Relaxed structures from a DFT study of SiOC(CF3)(CHC(CF3)(O)) adsorbed on Rh(211)

They can include metastable forms and reference structures, such as a clean host or a free molecule. Learned potentials proposed many of the starting structures, and made any amorphous part.

A slab (C5F6HO2Rh120Si), relaxed in rev-vdW-DF2 with the first 60 atoms held:
135
Lattice="13.4753 0 0 -2.6951 13.2031 0 0 0 25" pbc="T T F"
Rh 6.738 0 6
Rh -0.27 1.32 6
Rh 6.199 2.641 6
Rh -0.808 3.961 6
Rh 5.66 5.281 6
Rh -1.347 6.601 6
Rh 5.121 7.922 6
Rh -1.887 9.242 6
Rh 4.582 10.562 6
Rh -2.426 11.883 6
Rh 2.156 0.44 6.778
Rh 8.624 1.76 6.778
Rh 1.617 3.081 6.778
Rh 8.085 4.401 6.778
Rh 1.078 5.721 6.778
Rh 7.546 7.042 6.778
Rh 0.539 8.362 6.778
Rh 7.007 9.682 6.778
Rh 0 11.002 6.778
Rh 6.468 12.323 6.778
Rh 11.05 0.88 7.556
Rh 4.043 2.2 7.556
Rh 10.511 3.521 7.556
Rh 3.504 4.841 7.556
Rh 9.972 6.161 7.556
Rh 2.965 7.482 7.556
Rh 9.433 8.802 7.556
Rh 2.426 10.122 7.556
Rh 8.894 11.443 7.556
Rh 1.887 12.763 7.556
Rh 0 0 8.334
Rh 6.468 1.32 8.334
Rh -0.539 2.641 8.334
Rh 5.929 3.961 8.334
Rh -1.078 5.281 8.334
Rh 5.39 6.601 8.334
Rh -1.617 7.922 8.334
Rh 4.851 9.242 8.334
Rh -2.156 10.562 8.334
Rh 4.312 11.883 8.334
Rh 8.894 0.44 9.112
Rh 1.887 1.76 9.112
Rh 8.355 3.081 9.112
Rh 1.347 4.401 9.112
Rh 7.816 5.721 9.112
Rh 0.808 7.042 9.112
Rh 7.277 8.362 9.112
Rh 0.27 9.682 9.112
Rh 6.738 11.002 9.112
Rh -0.269 12.323 9.112
Rh 4.312 0.88 9.89
Rh 10.78 2.2 9.89
Rh 3.773 3.521 9.89
Rh 10.241 4.841 9.89
Rh 3.234 6.161 9.89
Rh 9.702 7.482 9.89
Rh 2.695 8.802 9.89
Rh 9.163 10.122 9.89
Rh 2.156 11.443 9.89
Rh 8.624 12.763 9.89
Rh 12.106 6.596 10.649
Rh 5.1 7.916 10.648
Rh 11.573 9.239 10.647
Rh 11.028 11.889 10.629
Rh 13.185 1.318 10.65
Rh 6.177 2.637 10.651
Rh 12.65 3.961 10.653
Rh 5.638 5.278 10.651
Rh 4.566 10.562 10.652
Rh 4.017 13.198 10.66
Rh 2.126 0.421 11.398
Rh 8.587 1.754 11.393
Rh 1.587 3.072 11.389
Rh 8.052 4.397 11.395
Rh 1.049 5.727 11.395
Rh 7.517 7.035 11.401
Rh 0.501 8.368 11.429
Rh 6.977 9.677 11.403
Rh -0.022 10.982 11.428
Rh 6.442 12.317 11.388
Rh 11.043 0.883 12.177
Rh 4.043 2.191 12.182
Rh 10.507 3.526 12.179
Rh 3.5 4.847 12.172
Rh 9.971 6.167 12.188
Rh 2.962 7.509 12.197
Rh 9.427 8.799 12.184
Rh 2.415 10.118 12.185
Rh 8.892 11.446 12.178
Rh 1.889 12.747 12.201
Rh 13.467 0.012 13.027
Rh 6.468 1.322 13.035
Rh 12.931 2.644 13.034
Rh 5.925 3.958 13.029
Rh -1.07 5.274 13.032
Rh 5.4 6.606 13.028
Rh 4.862 9.252 13.014
Rh -2.145 10.605 13.001
Rh 4.293 11.894 13.033
Rh -1.597 7.89 13.056
Rh 8.879 0.44 13.693
Rh 1.865 1.771 13.691
Rh 8.343 3.086 13.693
Rh 1.338 4.383 13.688
Rh 7.797 5.717 13.698
Rh 0.841 7.005 13.693
Rh 7.268 8.359 13.708
Rh 6.692 11.018 13.692
Rh -0.298 12.364 13.693
Rh 0.268 9.573 13.929
Rh 4.252 0.894 14.421
Rh 10.719 2.192 14.414
Rh 3.72 3.51 14.412
Rh 10.184 4.829 14.418
Rh 3.217 6.111 14.406
Rh 9.082 10.14 14.437
Rh 8.556 12.76 14.414
Rh 9.666 7.479 14.467
Rh 2.791 8.761 14.467
Rh 2.009 11.437 14.505
Si 11.242 9.295 14.941
C 0.055 9.563 16.024
O 3.125 9.641 16.28
O -1.33 9.85 16.256
C 0.93 10.736 16.313
C 2.363 10.694 16.5
F -0.653 7.343 16.61
H 0.401 11.592 16.742
F 1.476 7.69 16.813
C 0.273 8.295 16.902
F 4.267 12.028 17.026
C 3.018 11.725 17.427
F 2.306 12.884 17.486
F 0.104 8.637 18.202
F 3.094 11.237 18.687

A slab (C5F6HO2Rh120Si), relaxed in rev-vdW-DF2 with the first 60 atoms held:
135
Lattice="13.4753 0 0 -2.6951 13.2031 0 0 0 25" pbc="T T F"
Rh 6.738 0 6
Rh -0.27 1.32 6
Rh 6.199 2.641 6
Rh -0.808 3.961 6
Rh 5.66 5.281 6
Rh -1.347 6.601 6
Rh 5.121 7.922 6
Rh -1.887 9.242 6
Rh 4.582 10.562 6
Rh -2.426 11.883 6
Rh 2.156 0.44 6.778
Rh 8.624 1.76 6.778
Rh 1.617 3.081 6.778
Rh 8.085 4.401 6.778
Rh 1.078 5.721 6.778
Rh 7.546 7.042 6.778
Rh 0.539 8.362 6.778
Rh 7.007 9.682 6.778
Rh 0 11.002 6.778
Rh 6.468 12.323 6.778
Rh 11.05 0.88 7.556
Rh 4.043 2.2 7.556
Rh 10.511 3.521 7.556
Rh 3.504 4.841 7.556
Rh 9.972 6.161 7.556
Rh 2.965 7.482 7.556
Rh 9.433 8.802 7.556
Rh 2.426 10.122 7.556
Rh 8.894 11.443 7.556
Rh 1.887 12.763 7.556
Rh 0 0 8.334
Rh 6.468 1.32 8.334
Rh -0.539 2.641 8.334
Rh 5.929 3.961 8.334
Rh -1.078 5.281 8.334
Rh 5.39 6.601 8.334
Rh -1.617 7.922 8.334
Rh 4.851 9.242 8.334
Rh -2.156 10.562 8.334
Rh 4.312 11.883 8.334
Rh 8.894 0.44 9.112
Rh 1.887 1.76 9.112
Rh 8.355 3.081 9.112
Rh 1.347 4.401 9.112
Rh 7.816 5.721 9.112
Rh 0.808 7.042 9.112
Rh 7.277 8.362 9.112
Rh 0.27 9.682 9.112
Rh 6.738 11.002 9.112
Rh -0.269 12.323 9.112
Rh 4.312 0.88 9.89
Rh 10.78 2.2 9.89
Rh 3.773 3.521 9.89
Rh 10.241 4.841 9.89
Rh 3.234 6.161 9.89
Rh 9.702 7.482 9.89
Rh 2.695 8.802 9.89
Rh 9.163 10.122 9.89
Rh 2.156 11.443 9.89
Rh 8.624 12.763 9.89
Rh 13.183 1.318 10.649
Rh 12.651 3.958 10.646
Rh 5.641 5.284 10.644
Rh 12.121 6.599 10.637
Rh 11.568 9.237 10.646
Rh 11.026 11.877 10.649
Rh 4.024 13.196 10.636
Rh 6.183 2.642 10.656
Rh 5.106 7.912 10.659
Rh 4.566 10.559 10.652
Rh 2.122 0.432 11.399
Rh 8.588 1.784 11.437
Rh 1.587 3.073 11.399
Rh 1.054 5.715 11.389
Rh 7.516 7.009 11.436
Rh 0.512 8.356 11.389
Rh 6.982 9.666 11.392
Rh -0.033 10.995 11.39
Rh 6.432 12.33 11.395
Rh 8.049 4.401 11.457
Rh 11.043 0.895 12.176
Rh 4.033 2.197 12.185
Rh 10.492 3.546 12.206
Rh 3.5 4.839 12.182
Rh 9.971 6.16 12.162
Rh 2.965 7.481 12.18
Rh 9.435 8.777 12.193
Rh 2.425 10.12 12.177
Rh 8.887 11.434 12.172
Rh 1.882 12.759 12.177
Rh 13.466 0.001 13.028
Rh 6.495 1.281 13.03
Rh 12.932 2.65 13.027
Rh 5.924 3.992 13.044
Rh -1.073 5.296 13.006
Rh 5.383 6.612 13.039
Rh -1.603 7.925 13.013
Rh 4.847 9.249 13.033
Rh 11.307 10.548 13.022
Rh 4.314 11.877 13.031
Rh 8.907 0.431 13.706
Rh 1.853 1.75 13.7
Rh 1.296 4.409 13.688
Rh 0.801 7.041 13.689
Rh 7.253 8.393 13.679
Rh 0.259 9.679 13.689
Rh 6.721 11.005 13.69
Rh -0.323 12.288 13.685
Rh 8.37 3.09 13.937
Rh 7.771 5.736 13.916
Rh 4.206 0.817 14.442
Rh 10.791 2.15 14.415
Rh 3.666 3.52 14.445
Rh 10.288 4.869 14.413
Rh 3.164 6.145 14.419
Rh 9.727 7.519 14.427
Rh 2.636 8.789 14.415
Rh 9.109 10.131 14.404
Rh 2.086 11.422 14.413
Rh 8.585 12.737 14.409
Si 5.767 2.495 14.899
C 7.505 4.938 15.917
C 7.86 3.48 15.957
C 8.326 6.091 16.112
O 9.668 6.128 16.083
H 6.458 5.101 16.199
O 6.67 2.752 16.272
F 6.443 7.508 16.63
F 10.098 3.521 16.932
C 7.702 7.182 17.008
F 8.434 8.316 17.045
F 8.943 1.681 17.095
C 8.832 3.027 17.064
F 8.389 3.431 18.276
F 7.636 6.712 18.277

A slab (C5F6HO2Rh120Si), relaxed in rev-vdW-DF2 with the first 60 atoms held:
135
Lattice="13.4753 0 0 -2.6951 13.2031 0 0 0 25" pbc="T T F"
Rh 6.738 0 6
Rh -0.27 1.32 6
Rh 6.199 2.641 6
Rh -0.808 3.961 6
Rh 5.66 5.281 6
Rh -1.347 6.601 6
Rh 5.121 7.922 6
Rh -1.887 9.242 6
Rh 4.582 10.562 6
Rh -2.426 11.883 6
Rh 2.156 0.44 6.778
Rh 8.624 1.76 6.778
Rh 1.617 3.081 6.778
Rh 8.085 4.401 6.778
Rh 1.078 5.721 6.778
Rh 7.546 7.042 6.778
Rh 0.539 8.362 6.778
Rh 7.007 9.682 6.778
Rh 0 11.002 6.778
Rh 6.468 12.323 6.778
Rh 11.05 0.88 7.556
Rh 4.043 2.2 7.556
Rh 10.511 3.521 7.556
Rh 3.504 4.841 7.556
Rh 9.972 6.161 7.556
Rh 2.965 7.482 7.556
Rh 9.433 8.802 7.556
Rh 2.426 10.122 7.556
Rh 8.894 11.443 7.556
Rh 1.887 12.763 7.556
Rh 0 0 8.334
Rh 6.468 1.32 8.334
Rh -0.539 2.641 8.334
Rh 5.929 3.961 8.334
Rh -1.078 5.281 8.334
Rh 5.39 6.601 8.334
Rh -1.617 7.922 8.334
Rh 4.851 9.242 8.334
Rh -2.156 10.562 8.334
Rh 4.312 11.883 8.334
Rh 8.894 0.44 9.112
Rh 1.887 1.76 9.112
Rh 8.355 3.081 9.112
Rh 1.347 4.401 9.112
Rh 7.816 5.721 9.112
Rh 0.808 7.042 9.112
Rh 7.277 8.362 9.112
Rh 0.27 9.682 9.112
Rh 6.738 11.002 9.112
Rh -0.269 12.323 9.112
Rh 4.312 0.88 9.89
Rh 10.78 2.2 9.89
Rh 3.773 3.521 9.89
Rh 10.241 4.841 9.89
Rh 3.234 6.161 9.89
Rh 9.702 7.482 9.89
Rh 2.695 8.802 9.89
Rh 9.163 10.122 9.89
Rh 2.156 11.443 9.89
Rh 8.624 12.763 9.89
Rh 13.185 1.315 10.648
Rh 12.657 3.958 10.64
Rh 5.639 5.279 10.641
Rh 12.102 6.599 10.646
Rh 11.567 9.237 10.647
Rh 11.026 11.878 10.65
Rh 4.023 13.196 10.644
Rh 6.185 2.637 10.654
Rh 5.103 7.915 10.652
Rh 4.563 10.561 10.652
Rh 2.123 0.431 11.399
Rh 8.591 1.772 11.446
Rh 1.597 3.076 11.395
Rh 1.047 5.715 11.39
Rh 7.519 7.019 11.396
Rh 0.504 8.354 11.39
Rh 6.975 9.675 11.387
Rh -0.033 10.996 11.39
Rh 6.433 12.332 11.403
Rh 8.056 4.365 11.456
Rh 11.038 0.901 12.193
Rh 4.037 2.198 12.184
Rh 10.495 3.528 12.179
Rh 3.506 4.841 12.181
Rh 9.972 6.131 12.201
Rh 2.962 7.48 12.177
Rh 9.431 8.795 12.17
Rh 2.423 10.121 12.177
Rh 8.884 11.447 12.177
Rh 1.885 12.763 12.18
Rh 13.467 0.002 13.028
Rh -0.521 2.647 12.995
Rh 5.939 4.002 13.049
Rh 12.392 5.289 13.01
Rh 5.389 6.613 13.028
Rh -1.612 7.923 13.026
Rh 4.846 9.24 13.034
Rh 11.306 10.55 13.025
Rh 4.31 11.871 13.03
Rh 6.499 1.284 13.053
Rh 8.91 0.403 13.702
Rh 1.859 1.752 13.699
Rh 1.293 4.412 13.687
Rh 7.818 5.755 13.707
Rh 0.799 7.04 13.689
Rh 7.259 8.37 13.685
Rh 0.253 9.68 13.689
Rh 6.723 10.982 13.69
Rh -0.318 12.293 13.688
Rh 8.317 3.105 14.112
Rh 4.217 0.829 14.443
Rh 10.888 2.139 14.441
Rh 3.664 3.526 14.437
Rh 3.165 6.15 14.414
Rh 9.657 7.507 14.408
Rh 2.633 8.791 14.413
Rh 9.11 10.099 14.411
Rh 2.084 11.423 14.413
Rh 8.588 12.699 14.416
Rh 10.259 4.934 14.459
Si 5.769 2.548 14.917
O 10.952 3.645 16.046
C 8.852 2.343 16.18
C 7.793 3.311 16.188
H 8.515 1.322 16.389
C 10.288 2.536 16.378
O 6.516 2.766 16.402
F 6.924 5.51 16.528
C 7.827 4.612 16.997
F 9.032 5.225 17.035
F 10.538 0.41 17.438
F 12.299 1.71 17.363
C 10.961 1.705 17.474
F 7.49 4.338 18.278
F 10.641 2.195 18.698

A slab (C5F6HO2Rh120Si), relaxed in rev-vdW-DF2 with the first 60 atoms held:
135
Lattice="13.4753 0 0 -2.6951 13.2031 0 0 0 25" pbc="T T F"
Rh 6.738 0 6
Rh -0.27 1.32 6
Rh 6.199 2.641 6
Rh -0.808 3.961 6
Rh 5.66 5.281 6
Rh -1.347 6.601 6
Rh 5.121 7.922 6
Rh -1.887 9.242 6
Rh 4.582 10.562 6
Rh -2.426 11.883 6
Rh 2.156 0.44 6.778
Rh 8.624 1.76 6.778
Rh 1.617 3.081 6.778
Rh 8.085 4.401 6.778
Rh 1.078 5.721 6.778
Rh 7.546 7.042 6.778
Rh 0.539 8.362 6.778
Rh 7.007 9.682 6.778
Rh 0 11.002 6.778
Rh 6.468 12.323 6.778
Rh 11.05 0.88 7.556
Rh 4.043 2.2 7.556
Rh 10.511 3.521 7.556
Rh 3.504 4.841 7.556
Rh 9.972 6.161 7.556
Rh 2.965 7.482 7.556
Rh 9.433 8.802 7.556
Rh 2.426 10.122 7.556
Rh 8.894 11.443 7.556
Rh 1.887 12.763 7.556
Rh 0 0 8.334
Rh 6.468 1.32 8.334
Rh -0.539 2.641 8.334
Rh 5.929 3.961 8.334
Rh -1.078 5.281 8.334
Rh 5.39 6.601 8.334
Rh -1.617 7.922 8.334
Rh 4.851 9.242 8.334
Rh -2.156 10.562 8.334
Rh 4.312 11.883 8.334
Rh 8.894 0.44 9.112
Rh 1.887 1.76 9.112
Rh 8.355 3.081 9.112
Rh 1.347 4.401 9.112
Rh 7.816 5.721 9.112
Rh 0.808 7.042 9.112
Rh 7.277 8.362 9.112
Rh 0.27 9.682 9.112
Rh 6.738 11.002 9.112
Rh -0.269 12.323 9.112
Rh 4.312 0.88 9.89
Rh 10.78 2.2 9.89
Rh 3.773 3.521 9.89
Rh 10.241 4.841 9.89
Rh 3.234 6.161 9.89
Rh 9.702 7.482 9.89
Rh 2.695 8.802 9.89
Rh 9.163 10.122 9.89
Rh 2.156 11.443 9.89
Rh 8.624 12.763 9.89
Rh 13.185 1.316 10.65
Rh 6.176 2.635 10.643
Rh 12.648 3.958 10.65
Rh 5.104 7.927 10.632
Rh 5.646 5.281 10.65
Rh 12.115 6.6 10.651
Rh 11.573 9.235 10.657
Rh 4.563 10.557 10.654
Rh 11.029 11.878 10.654
Rh 4.024 13.201 10.651
Rh 2.123 0.435 11.393
Rh 8.588 1.762 11.391
Rh 1.586 3.074 11.399
Rh 8.046 4.41 11.429
Rh 1.051 5.716 11.399
Rh 7.522 7.03 11.44
Rh 0.52 8.356 11.385
Rh 6.981 9.659 11.42
Rh -0.031 10.996 11.393
Rh 6.442 12.304 11.393
Rh 11.046 0.869 12.168
Rh 4.039 2.202 12.185
Rh 10.508 3.526 12.17
Rh 3.498 4.838 12.184
Rh 9.96 6.163 12.18
Rh 2.964 7.484 12.181
Rh 9.439 8.789 12.187
Rh 2.42 10.123 12.18
Rh 8.898 11.42 12.193
Rh 1.881 12.764 12.178
Rh 6.468 1.311 13.032
Rh -0.536 2.644 13.03
Rh 5.948 3.926 13.043
Rh -1.074 5.29 13.026
Rh 5.393 6.65 13.011
Rh 11.844 7.932 13.035
Rh 4.844 9.25 13.018
Rh 11.311 10.56 13.035
Rh 4.304 11.886 13.03
Rh 10.774 13.195 13.03
Rh 8.873 0.435 13.684
Rh 1.861 1.75 13.694
Rh 8.363 3.045 13.695
Rh 1.332 4.393 13.704
Rh 0.759 7.053 13.688
Rh 0.252 9.679 13.691
Rh 6.709 11.028 13.688
Rh -0.285 12.324 13.692
Rh 7.249 8.404 13.822
Rh 7.814 5.661 13.909
Rh 4.25 0.864 14.417
Rh 10.745 2.162 14.399
Rh 10.264 4.773 14.402
Rh 3.149 6.163 14.436
Rh 9.662 7.422 14.45
Rh 2.623 8.795 14.418
Rh 2.093 11.432 14.414
Rh 8.57 12.785 14.408
Rh 3.726 3.502 14.463
Rh 9.129 10.153 14.451
Si 5.316 5.27 14.924
C 7.565 5.883 16.001
C 7.513 8.543 15.974
C 8.198 7.224 16.078
O 8.384 9.568 16.185
O 6.182 5.74 16.286
F 5.112 8.191 16.373
F 7.833 3.601 16.704
H 9.084 7.282 16.747
F 5.924 10.184 16.656
F 9.624 4.869 16.812
C 6.218 8.865 16.761
C 8.242 4.865 16.929
F 6.41 8.595 18.077
F 7.989 5.15 18.222
